Relaxed structures: Pm-3m CuAu3(100) on P6222 NbSi2(10-10)

6 cells of CuAu3(100) on 3 of NbSi2(10-10), with [010] along [1-21-3]; the film is strained by +2.0% and −3.6% in the plane and +1.5% along its normal. The learned potential PET-MAD placed the film on the substrate, for up to three pairs of terminations. DFT then relaxed up to 6 Å on each side of the interface, with the rest of the substrate held and the rest of the film rigid, and the same atoms of each slab alone.

The interface (54 Au, 18 Cu, 27 Nb and 54 Si atoms), relaxed in r2SCAN+rVV10:
153
Lattice="4.7846 6.5756 0 -9.5691 6.5756 0 0 0 36" pbc="T T F"
Si -5.822 4.141 6.543
Si -1.038 4.141 6.543
Si -8.532 6.815 6.538
Si -3.747 6.815 6.538
Si 1.038 6.815 6.538
Si -5.822 10.717 6.543
Si -2.389 2.189 6.943
Si -7.174 8.764 6.943
Si -2.389 8.764 6.943
Nb -3.543 4.4 7.659
Nb 1.241 4.4 7.659
Nb -6.021 6.554 7.66
Nb -1.236 6.554 7.66
Nb 3.549 6.554 7.66
Nb -3.543 10.975 7.659
Si 0.004 2.189 8.261
Si -4.781 8.765 8.261
Si 0.004 8.765 8.261
Si -5.913 4.407 9.099
Si -1.128 4.407 9.099
Si -8.44 6.551 9.095
Si -3.656 6.551 9.095
Si 1.129 6.551 9.095
Si -5.913 10.983 9.099
Nb -2.391 2.191 9.719
Nb -7.176 8.767 9.719
Nb -2.391 8.767 9.719
Si -3.642 4.366 10.362
Si 1.143 4.366 10.362
Si -5.927 6.593 10.365
Si -1.143 6.593 10.365
Si 3.642 6.593 10.365
Si -3.642 10.941 10.362
Si 0.001 2.192 10.982
Si -4.784 8.768 10.982
Si 0.001 8.767 10.982
Nb -5.981 4.384 11.765
Nb -1.196 4.384 11.765
Nb -8.373 6.576 11.765
Nb -3.588 6.576 11.765
Nb 1.196 6.576 11.765
Nb -5.981 10.959 11.765
Si -2.394 2.19 12.498
Si -7.179 8.77 12.485
Si -2.389 8.764 12.501
Si -3.533 4.381 13.172
Si 1.261 4.386 13.215
Si -6.043 6.577 13.18
Si -1.253 6.57 13.184
Si 3.525 6.576 13.214
Si -3.53 10.961 13.175
Nb -0.004 2.197 13.818
Nb -4.782 8.764 13.801
Nb 0.001 8.763 13.81
Si -6.023 4.378 14.485
Si -1.261 4.386 14.488
Si -8.327 6.574 14.469
Si -3.541 6.568 14.487
Si 1.231 6.571 14.516
Si -6.006 10.973 14.497
Si -2.41 2.182 15.104
Si -7.162 8.779 15.051
Si -2.39 8.76 15.112
Nb -3.614 4.35 15.892
Nb -6.004 6.591 15.886
Nb -1.221 6.598 15.918
Nb -3.558 10.94 15.88
Nb 1.287 4.368 15.995
Nb 3.523 6.593 15.983
Si -0.011 2.199 16.632
Si -4.751 8.724 16.642
Si -0.041 8.792 16.729
Si -1.308 4.347 17.149
Si -8.305 6.626 17.133
Si -6.018 4.333 17.289
Si -3.587 6.556 17.259
Si 1.061 6.674 17.321
Si -5.772 10.866 17.265
Nb -7.193 8.824 17.733
Nb -2.355 2.176 17.879
Nb -2.422 8.71 17.945
Cu -3.503 11.388 18.638
Cu 0.073 3.463 18.892
Au -3.702 4.524 18.882
Au -1.018 6.141 18.856
Au -0.275 0.624 19.008
Au 2.183 5.17 19.003
Cu 0.127 8.443 19.198
Au -6.635 6.667 19.372
Au -4.893 9.419 19.369
Cu -4.005 6.986 19.597
Cu -1.334 10.496 19.649
Cu -7.409 9.312 20.206
Au -2.1 3.01 20.541
Au -2.602 8.623 20.994
Au 0.404 6.541 21.179
Au -3.183 11.349 21.296
Au -2.276 5.763 21.36
Au 3.05 7.035 21.352
Au 0.366 3.842 21.531
Au -5.079 5.418 21.481
Au -8.544 7.464 21.492
Au -5.96 10.954 21.512
Au 0.104 9.249 21.587
Au -5.594 8.101 21.698
Au -1.289 7.574 23.343
Au -0.585 2.076 23.393
Au -3.481 4.276 23.416
Au 1.885 5.389 23.392
Au -6.875 6.39 23.444
Cu -7.318 9.23 23.41
Au -4.264 9.771 23.391
Cu -1.592 10.296 23.424
Cu -0.861 4.896 23.544
Cu -3.942 7.006 23.466
Cu 1.537 8.072 23.467
Cu -4.855 12.477 23.455
Au -2.036 3.179 25.446
Au -5.226 5.371 25.446
Au 0.356 6.467 25.446
Au -8.415 7.563 25.446
Au -2.833 8.659 25.446
Au -6.023 10.851 25.446
Au 0.754 3.727 25.451
Au -2.436 5.919 25.451
Au 3.147 7.015 25.451
Au -5.625 8.111 25.451
Au -0.043 9.207 25.451
Au -3.233 11.399 25.451
Au -0.44 2.083 27.463
Au -3.63 4.275 27.463
Cu -0.837 4.827 27.495
Au 1.952 5.371 27.463
Au -6.82 6.466 27.463
Cu -4.027 7.019 27.495
Au -1.238 7.562 27.463
Cu 1.555 8.114 27.495
Cu -7.216 9.21 27.495
Au -4.427 9.754 27.463
Cu -1.634 10.306 27.495
Cu -4.824 12.498 27.495
Au 0.757 3.725 29.448
Au -2.432 5.917 29.448
Au 3.15 7.013 29.448
Au -5.622 8.109 29.448
Au -0.04 9.205 29.448
Au -3.23 11.397 29.448
Au -2.033 3.178 29.492
Au -5.223 5.37 29.492
Au 0.359 6.466 29.492
Au -8.412 7.562 29.492
Au -2.83 8.658 29.492
Au -6.02 10.85 29.492

The strained slab of Pm-3m CuAu3(100) alone (54 Au and 18 Cu atoms), relaxed in r2SCAN+rVV10:
72
Lattice="4.7846 6.5756 0 -9.5691 6.5756 0 0 0 24" pbc="T T F"
Au -0.461 2.084 6.929
Au -3.651 4.276 6.929
Au 1.931 5.372 6.929
Au -6.84 6.468 6.929
Au -1.258 7.564 6.929
Au -4.448 9.756 6.929
Cu -0.859 4.824 7.144
Cu -4.048 7.016 7.144
Cu 1.534 8.112 7.144
Cu -7.238 9.208 7.144
Cu -1.656 10.304 7.144
Cu -4.846 12.496 7.144
Au -2.056 3.18 8.986
Au 0.735 3.728 9.009
Au -5.246 5.372 8.986
Au -2.455 5.919 9.009
Au 0.336 6.467 8.986
Au 3.127 7.015 9.009
Au -8.435 7.564 8.986
Au -5.644 8.111 9.009
Au -2.853 8.659 8.986
Au -0.062 9.207 9.009
Au -6.043 10.851 8.986
Au -3.252 11.399 9.009
Au -0.461 2.084 11.028
Au -3.651 4.276 11.028
Cu -0.861 4.825 11.02
Au 1.931 5.372 11.028
Au -6.841 6.468 11.028
Cu -4.051 7.016 11.02
Au -1.259 7.564 11.028
Cu 1.531 8.113 11.02
Cu -7.24 9.208 11.02
Au -4.449 9.755 11.028
Cu -1.658 10.304 11.02
Cu -4.848 12.496 11.02
Au -2.056 3.18 13.052
Au 0.734 3.728 13.057
Au -5.246 5.372 13.052
Au -2.455 5.92 13.057
Au 0.336 6.468 13.052
Au 3.127 7.016 13.057
Au -8.435 7.564 13.052
Au -5.645 8.112 13.057
Au -2.853 8.66 13.052
Au -0.063 9.208 13.057
Au -6.043 10.852 13.052
Au -3.253 11.4 13.057
Au -0.46 2.083 15.069
Au -3.65 4.275 15.069
Cu -0.857 4.827 15.101
Au 1.932 5.371 15.069
Au -6.84 6.467 15.069
Cu -4.047 7.019 15.101
Au -1.258 7.563 15.069
Cu 1.535 8.115 15.101
Cu -7.236 9.211 15.101
Au -4.447 9.755 15.069
Cu -1.654 10.307 15.101
Cu -4.844 12.499 15.101
Au -2.053 3.179 17.099
Au 0.737 3.726 17.054
Au -5.243 5.371 17.099
Au -2.452 5.918 17.054
Au 0.339 6.467 17.099
Au 3.13 7.014 17.054
Au -8.432 7.563 17.099
Au -5.642 8.11 17.054
Au -2.85 8.659 17.099
Au -0.06 9.206 17.054
Au -6.04 10.85 17.099
Au -3.25 11.398 17.054

The interface (54 Au, 18 Cu, 27 Nb and 54 Si atoms), relaxed in r2SCAN+rVV10:
153
Lattice="4.7846 6.5756 0 -9.5691 6.5756 0 0 0 38.4" pbc="T T F"
Nb -0.004 2.188 7.637
Nb -4.788 8.763 7.637
Nb -0.003 8.763 7.637
Si -5.918 4.39 8.041
Si -1.134 4.39 8.041
Si -8.439 6.562 8.031
Si -3.654 6.562 8.031
Si 1.13 6.562 8.031
Si -5.918 10.966 8.041
Si -2.395 2.19 8.672
Si -7.18 8.765 8.672
Si -2.395 8.765 8.672
Nb -3.604 4.37 9.46
Nb 1.181 4.37 9.46
Nb -5.964 6.592 9.462
Nb -1.18 6.592 9.462
Nb 3.605 6.592 9.462
Nb -3.604 10.946 9.46
Si 0.003 2.193 10.257
Si -4.781 8.768 10.257
Si 0.003 8.768 10.257
Si -5.942 4.379 10.832
Si -1.157 4.379 10.832
Si -8.412 6.578 10.833
Si -3.627 6.578 10.833
Si 1.157 6.578 10.833
Si -5.942 10.955 10.832
Nb -2.394 2.191 11.541
Nb -7.178 8.767 11.541
Nb -2.394 8.767 11.541
Si -3.65 4.39 12.159
Si 1.134 4.39 12.159
Si -5.918 6.57 12.163
Si -1.133 6.57 12.163
Si 3.652 6.57 12.163
Si -3.65 10.966 12.159
Si 0 2.192 12.825
Si -4.785 8.767 12.825
Si 0 8.767 12.825
Nb -5.981 4.384 13.581
Nb -1.196 4.384 13.581
Nb -8.373 6.576 13.581
Nb -3.588 6.576 13.581
Nb 1.196 6.576 13.581
Nb -5.981 10.959 13.581
Si -2.391 2.187 14.333
Si -7.183 8.768 14.329
Si -2.387 8.769 14.296
Si -3.548 4.376 15.005
Si 1.242 4.386 15.006
Si -6.04 6.572 15.013
Si -1.24 6.564 15.013
Si 3.538 6.572 15.021
Si -3.53 10.966 14.999
Nb -0.001 2.191 15.62
Nb -4.789 8.777 15.62
Nb -0.002 8.755 15.636
Si -1.28 4.379 16.297
Si -8.312 6.581 16.306
Si -3.514 6.571 16.277
Si 1.259 6.565 16.317
Si -6.074 10.945 16.325
Si -6.037 4.386 16.376
Si -2.385 8.784 16.848
Si -7.201 8.766 16.935
Si -2.391 2.166 16.959
Nb -3.595 4.392 17.705
Nb 1.153 4.4 17.745
Nb -5.956 6.582 17.748
Nb -3.663 10.98 17.708
Nb -1.182 6.545 17.765
Nb 3.622 6.531 17.781
Si -4.703 8.761 18.349
Si -0.002 2.16 18.365
Si 0.011 8.732 18.381
Si -1.392 4.011 18.903
Si -3.556 6.716 18.867
Si 1.293 6.745 18.999
Si -8.074 7.003 19.034
Si -6.113 10.615 19.003
Cu -2.374 8.895 19.208
Si -6.854 4.769 19.689
Au -1.874 1.534 20.415
Au -6.178 8.493 20.397
Au -4.462 11.964 20.383
Au -4.941 3.414 20.455
Au 0.066 4.982 20.547
Cu -5.074 6.051 20.544
Cu 2.572 5.463 20.589
Cu 0.74 1.86 20.78
Au -2.447 6.883 20.91
Cu -2.471 4.152 20.95
Cu 0.149 7.506 21.01
Au -6.837 4.699 22.271
Au 2.085 3.573 22.394
Au -4.429 7.937 22.619
Au -0.695 3.014 22.661
Au 4.402 6.809 22.682
Au -7.207 7.396 22.738
Au -3.499 2.492 22.786
Au -4.035 5.216 22.801
Au -1.564 8.597 22.837
Au -4.762 10.635 22.77
Au 1.648 6.293 22.868
Au -1.125 5.757 22.985
Au -1.9 1.392 24.746
Cu 0.827 1.846 24.716
Au -5.209 3.637 24.735
Au 0.528 4.52 24.735
Au -8.25 5.699 24.681
Cu -5.582 6.349 24.731
Au -6.009 9.062 24.702
Cu -3.195 9.594 24.723
Cu -2.367 4.114 24.779
Cu 3.262 5.208 24.77
Au -2.827 6.898 24.763
Cu 0.06 7.43 24.815
Au -0.354 0.274 26.762
Au -3.544 2.466 26.762
Au -0.754 3.014 26.767
Au 2.038 3.562 26.762
Au -6.734 4.658 26.762
Au -3.944 5.206 26.767
Au -1.152 5.754 26.762
Au 1.639 6.302 26.767
Au -7.133 7.398 26.767
Au -4.341 7.946 26.762
Au -1.551 8.494 26.767
Au -4.741 10.686 26.767
Au -1.948 1.37 28.779
Cu 0.845 1.922 28.811
Au -5.138 3.562 28.779
Cu -2.345 4.114 28.811
Au 0.444 4.657 28.779
Cu 3.237 5.209 28.811
Au -8.328 5.753 28.779
Cu -5.535 6.305 28.811
Au -2.746 6.849 28.779
Cu 0.047 7.401 28.811
Au -5.935 9.041 28.779
Cu -3.142 9.593 28.811
Au -0.351 0.273 30.809
Au -3.541 2.465 30.809
Au -0.751 3.012 30.764
Au 2.041 3.561 30.809
Au -6.731 4.657 30.809
Au -3.94 5.204 30.764
Au -1.149 5.753 30.809
Au 1.642 6.3 30.764
Au -7.13 7.396 30.764
Au -4.338 7.945 30.809
Au -1.548 8.492 30.764
Au -4.738 10.684 30.764

The interface (54 Au, 18 Cu, 27 Nb and 54 Si atoms), relaxed in r2SCAN+rVV10:
153
Lattice="4.7846 6.5756 0 -9.5691 6.5756 0 0 0 38.4" pbc="T T F"
Si -2.387 2.194 7.533
Si -7.171 8.77 7.533
Si -2.387 8.77 7.533
Nb -3.525 4.39 8.21
Nb 1.26 4.39 8.21
Nb -6.044 6.571 8.208
Nb -1.26 6.571 8.208
Nb 3.525 6.571 8.208
Nb -3.525 10.966 8.21
Si 0.001 2.194 8.879
Si -4.783 8.77 8.879
Si 0.001 8.77 8.879
Si -5.92 4.344 9.455
Si -1.136 4.344 9.455
Si -8.438 6.616 9.452
Si -3.653 6.616 9.452
Si 1.131 6.616 9.452
Si -5.92 10.92 9.455
Nb -2.395 2.193 10.262
Nb -7.18 8.768 10.262
Nb -2.395 8.768 10.262
Si -3.645 4.407 10.844
Si 1.139 4.407 10.844
Si -5.922 6.554 10.844
Si -1.138 6.554 10.844
Si 3.647 6.554 10.844
Si -3.645 10.983 10.844
Si -0.003 2.19 11.495
Si -4.787 8.766 11.495
Si -0.003 8.766 11.495
Nb -5.98 4.386 12.285
Nb -1.195 4.386 12.285
Nb -8.374 6.576 12.285
Nb -3.589 6.576 12.285
Nb 1.196 6.576 12.285
Nb -5.98 10.962 12.285
Si -2.392 2.192 13.022
Si -7.177 8.767 13.022
Si -2.392 8.767 13.022
Si -3.532 4.384 13.68
Si 1.253 4.384 13.68
Si -6.037 6.576 13.68
Si -1.253 6.576 13.68
Si 3.532 6.576 13.68
Si -3.532 10.959 13.68
Nb -0.001 2.194 14.341
Nb -4.782 8.761 14.357
Nb 0.002 8.77 14.352
Si -6.019 4.389 14.991
Si -1.246 4.391 15.008
Si -8.329 6.576 14.98
Si -3.536 6.556 14.996
Si 1.239 6.564 14.988
Si -6.031 10.963 14.986
Si -7.185 8.765 15.632
Si -2.387 2.195 15.651
Si -2.386 8.761 15.66
Nb 1.21 4.377 16.428
Nb -5.995 6.572 16.428
Nb 3.584 6.575 16.443
Nb -3.589 10.957 16.41
Nb -3.557 4.388 16.463
Nb -1.23 6.566 16.473
Si 0.018 2.173 17.147
Si -4.796 8.792 17.144
Si 0.019 8.744 17.185
Si -8.403 6.591 17.737
Si 1.191 6.572 17.725
Si -1.112 4.321 17.805
Si -5.967 4.372 17.75
Si -3.736 6.679 17.797
Si -5.965 10.933 17.768
Nb -2.379 2.156 18.425
Nb -7.199 8.756 18.369
Nb -2.346 8.794 18.422
Si -3.726 10.991 19.016
Si -1.69 6.313 19.118
Si 1.047 4.182 19.199
Si -5.939 6.461 19.151
Si 3.819 6.609 19.207
Si 0.075 9.123 19.595
Au -3.49 4.596 19.828
Cu -6.171 10.925 20.141
Cu -6.303 4.389 20.245
Cu -8.219 6.428 20.204
Au 1.439 6.41 20.229
Cu -3.822 7.111 20.227
Au -0.065 2.07 20.429
Cu -0.922 4.54 20.442
Au -6.292 8.192 20.844
Au -3.915 9.625 20.923
Au -1.256 7.753 21
Cu -2.777 2.257 21.057
Au -4.942 5.73 22.245
Au 1.203 4.139 22.253
Au -2.898 11.782 22.558
Au 3.463 7.33 22.739
Au -5.653 11.149 22.703
Au -1.535 3.59 22.819
Au 0.684 6.824 22.849
Au -8.143 7.946 22.794
Au 0.299 9.649 22.819
Au -2.259 6.222 22.962
Au -2.401 9.051 23.104
Au -5.108 8.378 23.231
Cu -4.501 12.899 24.739
Au -0.028 2.463 24.822
Au -3.3 4.554 24.825
Cu -0.422 5.153 24.788
Au 2.328 5.621 24.753
Au -6.522 6.663 24.763
Cu 1.984 8.424 24.799
Cu -6.887 9.513 24.835
Au -0.772 7.872 24.898
Au -4.029 10.284 24.878
Cu -1.22 10.661 24.861
Cu -3.604 7.307 25.013
Au -1.634 3.514 26.858
Au 1.156 4.062 26.863
Au -4.824 5.706 26.858
Au -2.034 6.254 26.863
Au 0.758 6.802 26.858
Au 3.549 7.35 26.863
Au -8.013 7.898 26.858
Au -5.223 8.446 26.863
Au -2.431 8.994 26.858
Au 0.359 9.542 26.863
Au -5.621 11.186 26.858
Au -2.831 11.734 26.863
Au -0.038 2.418 28.875
Au -3.228 4.61 28.875
Cu -0.435 5.162 28.907
Au 2.354 5.705 28.875
Au -6.418 6.801 28.875
Cu -3.625 7.354 28.907
Au -0.836 7.897 28.875
Cu 1.957 8.449 28.907
Cu -6.814 9.545 28.907
Au -4.026 10.089 28.875
Cu -1.232 10.641 28.907
Cu -4.422 12.833 28.907
Au -1.631 3.513 30.905
Au 1.159 4.06 30.86
Au -4.821 5.705 30.905
Au -2.03 6.252 30.86
Au 0.761 6.801 30.905
Au 3.552 7.348 30.86
Au -8.01 7.897 30.905
Au -5.22 8.444 30.86
Au -2.428 8.993 30.905
Au 0.362 9.54 30.86
Au -5.618 11.185 30.905
Au -2.828 11.732 30.86
